Relaxed surfaces of Ni3Ge (P63/mmc)

Miller indices refer to the conventional cell with roughly a = 5.0 Å, c = 12.2 Å. A slab's termination, or an adsorbate's site, needn't be the most stable one. Unless it was free, the lattice is the bulk crystal's, which may come from another functional.

A (0001) slab (6 Ge and 18 Ni atoms), relaxed in r2SCAN with the first 8 atoms held:
24
Lattice="5.0044 0 0 -2.5022 4.3339 0 0 0 24.1812" pbc="T T F"
Ni 1.248 0.72 11.051
Ni 3.756 0.72 11.051
Ge 0 2.889 11.086
Ni 2.502 2.893 11.051
Ge 0 0 13.095
Ni 2.502 0.029 13.095
Ni 1.277 2.152 13.095
Ni 3.728 2.152 13.095
Ge 0 0 6.907
Ni 2.502 0.002 7.037
Ni 1.253 2.166 7.037
Ni 3.751 2.166 7.037
Ni 0 1.442 9.028
Ge 2.502 1.445 9.022
Ni -1.253 3.613 9.028
Ni 1.253 3.613 9.028
Ni 1.249 0.721 15.135
Ni 3.755 0.721 15.135
Ge 0 2.889 15.106
Ni 2.502 2.891 15.135
Ni 0 1.449 17.115
Ni -1.247 3.609 17.115
Ni 1.247 3.609 17.115
Ge 2.502 1.445 17.228

A (0001) slab (6 Ge and 18 Ni atoms), relaxed in r2SCAN:
24
Lattice="5.0044 0 0 -2.5022 4.3339 0 0 0 24.1741" pbc="T T F"
Ge 2.502 1.445 6.943
Ni 0 1.438 7.041
Ni -1.257 3.615 7.041
Ni 1.257 3.615 7.041
Ge 0 0 9.036
Ni -1.235 2.176 9.041
Ni 1.235 2.176 9.041
Ni 0 4.315 9.041
Ni 0 1.441 11.077
Ge 2.502 1.445 11.051
Ni -1.255 3.614 11.077
Ni 1.255 3.614 11.077
Ni 1.248 0.72 13.097
Ni 3.757 0.72 13.097
Ge 0 2.889 13.123
Ni 2.502 2.893 13.097
Ge 0 0 15.138
Ni 2.502 0.019 15.133
Ni 1.267 2.158 15.133
Ni 3.737 2.158 15.133
Ni 1.245 0.719 17.133
Ni 3.759 0.719 17.133
Ni 2.502 2.896 17.133
Ge 0 2.889 17.231

A (10-10) slab (18 Ge and 54 Ni atoms), relaxed in r2SCAN:
72
Lattice="5.0044 0 0 0 12.2106 0 0 0 26.9817" pbc="T T F"
Ge 0 9.158 7.133
Ni 2.502 9.158 7.226
Ni 1.234 7.121 7.814
Ni 3.771 7.121 7.814
Ni 1.234 11.195 7.814
Ni 3.771 11.195 7.814
Ge 2.502 1.01 8.336
Ge 2.502 5.095 8.336
Ni 0 1.015 8.467
Ni 0 5.09 8.467
Ni 1.262 3.053 9.075
Ni 3.742 3.053 9.075
Ni 1.268 9.158 9.268
Ni 3.737 9.158 9.268
Ge 0 7.124 9.929
Ni 2.502 7.11 9.934
Ge 0 11.192 9.929
Ni 2.502 11.206 9.934
Ni 1.263 1.03 10.578
Ni 3.741 1.03 10.578
Ni 1.263 5.075 10.578
Ni 3.741 5.075 10.578
Ni 0 3.053 11.229
Ge 2.502 3.053 11.258
Ni 0 9.158 11.408
Ge 2.502 9.158 11.401
Ni 1.249 7.103 12.071
Ni 3.755 7.103 12.071
Ni 1.249 11.213 12.071
Ni 3.755 11.213 12.071
Ge 0 1.045 12.746
Ni 2.502 1.02 12.739
Ge 0 5.061 12.746
Ni 2.502 5.085 12.739
Ni 1.272 3.053 13.458
Ni 3.732 3.053 13.458
Ni 1.23 9.158 13.524
Ni 3.774 9.158 13.524
Ni 0 7.125 14.243
Ge 2.502 7.15 14.236
Ni 0 11.19 14.243
Ge 2.502 11.166 14.236
Ni 1.253 0.998 14.911
Ni 3.751 0.998 14.911
Ni 1.253 5.108 14.911
Ni 3.751 5.108 14.911
Ge 0 3.053 15.581
Ni 2.502 3.053 15.574
Ge 0 9.158 15.724
Ni 2.502 9.158 15.753
Ni 1.239 7.135 16.404
Ni 3.765 7.135 16.404
Ni 1.239 11.18 16.404
Ni 3.765 11.18 16.404
Ni 0 1.005 17.048
Ni 0 5.1 17.048
Ge 2.502 1.019 17.053
Ge 2.502 5.086 17.053
Ni 1.234 3.053 17.714
Ni 3.77 3.053 17.714
Ni 1.24 9.158 17.907
Ni 3.764 9.158 17.907
Ni 2.502 7.12 18.515
Ni 2.502 11.196 18.515
Ge 0 7.115 18.646
Ge 0 11.201 18.646
Ni 1.268 1.016 19.168
Ni 3.736 1.016 19.168
Ni 1.268 5.089 19.168
Ni 3.736 5.089 19.168
Ni 0 3.053 19.756
Ge 2.502 3.053 19.848

A (10-11) slab (18 Ge and 54 Ni atoms), relaxed in r2SCAN:
72
Lattice="5.0044 0 0 2.5022 12.9569 0 0 0 25.5694" pbc="T T F"
Ge 5.004 9.615 7.145
Ni 2.502 9.375 7.183
Ge 5.004 2.879 7.603
Ge 2.502 7.023 7.624
Ni 2.502 2.873 7.738
Ni 1.248 4.984 7.722
Ni 3.757 4.984 7.722
Ni 5.004 7.236 7.718
Ni 1.248 0.766 7.757
Ni 3.756 0.766 7.757
Ni 3.745 11.274 8.279
Ni 6.263 11.274 8.279
Ni 3.757 8.859 9.137
Ni 6.252 8.859 9.137
Ni 1.249 2.146 9.742
Ni 3.755 2.146 9.742
Ge 2.502 4.315 9.742
Ni 5.004 4.291 9.748
Ni 3.775 6.458 9.711
Ni 6.233 6.458 9.711
Ge 2.502 12.93 9.669
Ni 5.004 12.917 9.676
Ni 2.502 10.574 10.358
Ge 5.004 10.574 10.368
Ge 2.502 8.092 11.119
Ni 5.004 8.093 11.138
Ge 2.502 1.394 11.763
Ni 5.004 1.418 11.754
Ni 1.253 3.565 11.766
Ni 3.752 3.565 11.766
Ni 2.502 5.731 11.792
Ge 5.004 5.721 11.792
Ni 3.73 12.217 11.761
Ni 6.279 12.217 11.761
Ni 3.755 9.807 12.394
Ni 6.254 9.807 12.394
Ni 3.755 7.409 13.175
Ni 6.254 7.409 13.175
Ni 1.249 0.694 13.803
Ni 3.755 0.694 13.803
Ni 2.502 2.841 13.816
Ge 5.004 2.865 13.806
Ni 1.275 4.999 13.808
Ni 3.73 4.999 13.808
Ni 2.502 11.485 13.778
Ge 5.004 11.495 13.777
Ni 5.004 9.123 14.431
Ge 2.502 9.124 14.45
Ni 2.502 6.641 15.212
Ge 5.004 6.642 15.202
Ni 1.253 2.113 15.827
Ni 3.751 2.113 15.827
Ge 2.502 12.901 15.827
Ni 5.004 12.925 15.821
Ge 2.502 4.286 15.9
Ni 5.004 4.299 15.893
Ni 3.775 10.758 15.858
Ni 6.233 10.758 15.858
Ni 3.757 8.357 16.432
Ni 6.252 8.357 16.432
Ni 1.259 5.942 17.29
Ni 3.745 5.942 17.29
Ni 5.004 1.386 17.832
Ni 1.254 3.493 17.813
Ni 3.75 3.493 17.813
Ni 3.757 12.232 17.848
Ni 6.252 12.232 17.848
Ni 5.004 9.98 17.851
Ge 2.502 10.193 17.945
Ge 2.502 1.38 17.967
Ge 5.004 7.601 18.424
Ni 2.502 7.84 18.386

A (10-12) slab (18 Ge and 54 Ni atoms), relaxed in r2SCAN with the first 32 atoms held:
72
Lattice="5.0044 0 0 0 14.9743 0 0 0 24.5739" pbc="T T F"
Ni 1.277 6.222 10.5
Ni 3.728 6.222 10.5
Ni 1.248 8.718 10.516
Ni 3.756 8.718 10.516
Ni 1.248 11.196 10.508
Ni 3.756 11.196 10.508
Ni 1.277 13.692 10.524
Ni 3.728 13.692 10.524
Ge 0 0.783 11.086
Ni 2.502 0.814 11.103
Ni 1.254 2.875 11.683
Ni 3.75 2.875 11.683
Ni 0 4.942 12.303
Ge 2.502 4.959 12.279
Ge 0 7.434 12.264
Ni 2.502 7.46 12.287
Ni 0 9.945 12.271
Ge 2.502 9.971 12.294
Ge 0 12.446 12.279
Ni 2.502 12.463 12.255
Ni 1.248 14.53 12.875
Ni 3.756 14.53 12.875
Ni 0 1.617 13.455
Ge 2.502 1.648 13.472
Ni 1.226 3.713 14.034
Ni 3.779 3.713 14.034
Ni 1.254 6.209 14.05
Ni 3.75 6.209 14.05
Ni 1.254 8.687 14.042
Ni 3.75 8.687 14.042
Ni 1.226 11.183 14.058
Ni 3.779 11.183 14.058
Ni 1.25 1.361 7.168
Ni 3.755 1.361 7.168
Ge 2.502 3.435 7.511
Ni 0 3.369 7.68
Ni 1.246 5.402 8.185
Ni 3.758 5.402 8.185
Ge 0 7.409 8.672
Ni 0 14.828 8.662
Ge 2.502 14.932 8.691
Ni 2.502 7.519 8.764
Ni 0 9.915 8.767
Ge 2.502 9.955 8.799
Ge 0 12.421 8.801
Ni 2.502 12.423 8.754
Ni 1.248 2.038 9.384
Ni 3.757 2.038 9.384
Ni 2.502 4.121 9.92
Ge 0 4.159 9.958
Ge 2.502 13.248 14.615
Ni 0 13.264 14.619
Ni 1.242 0.331 15.2
Ni 3.762 0.331 15.2
Ge 0 2.415 15.82
Ni 2.502 2.386 15.785
Ni 0 4.898 15.769
Ge 2.502 4.899 15.77
Ni 0 9.928 15.78
Ge 0 7.483 15.878
Ni 2.502 7.654 15.862
Ge 2.502 10.032 15.92
Ni 1.256 12.047 16.378
Ni 3.749 12.047 16.378
Ni 2.502 14.081 16.95
Ge 0 14.028 17.067
Ni 1.267 6.115 17.35
Ni 3.737 6.115 17.35
Ni 1.251 1.147 17.467
Ni 3.753 1.147 17.467
Ni 1.251 3.637 17.455
Ni 3.753 3.637 17.455
